Relaxed crystal structures

LaRh3B (Pm-3m), relaxed in PBE:
{"group": "Pm-3m", "cell": {"a": 4.279}, "sites": [["La", "1a", 0, 0, 0], ["Rh", "3c", 0, 0.5, 0.5], ["B", "1b", 0.5, 0.5, 0.5]]}

LaOsIr3B4 (P2), relaxed in PBE:
{"group": "P2", "cell": {"a": 7.736, "b": 3.972, "c": 7.722, "beta": 89.97}, "sites": [["La", "1a", 0, 0.75, 0], ["La", "1d", 0.5, 0.2593, 0.5], ["Os", "2e", 0.8913, 0.1447, 0.3535], ["Ir", "2e", 0.8431, 0.6498, 0.609], ["Ir", "2e", 0.6086, 0.8628, 0.1569], ["Ir", "2e", 0.6585, 0.3605, 0.8915], ["B", "2e", 0.783, 0.6432, 0.3358], ["B", "2e", 0.8453, 0.1471, 0.7224], ["B", "2e", 0.7233, 0.3584, 0.1617], ["B", "2e", 0.6596, 0.8613, 0.7813]]}

La2Os2Ir3B4 (Fmmm), relaxed in PBE:
{"group": "Fmmm", "cell": {"a": 5.581, "b": 10.054, "c": 11.503}, "sites": [["La", "8i", 0, 0, 0.1404], ["Ir", "8f", 0.25, 0.25, 0.25], ["Ir", "4b", 0, 0, 0.5], ["Os", "8e", 0.25, 0.25, 0], ["B", "16m", 0, 0.3365, 0.1282]]}

LaCeOs4B4 (F222), relaxed in PBE:
{"group": "F222", "cell": {"a": 6.623, "b": 9.094, "c": 10.128}, "sites": [["La", "4a", 0, 0, 0], ["Ce", "4c", 0.25, 0.25, 0.25], ["Os", "8g", 0, 0, 0.3626], ["Os", "8h", 0.25, 0.25, 0.8868], ["B", "8f", 0, 0.3161, 0], ["B", "8i", 0.25, 0.9331, 0.25]]}
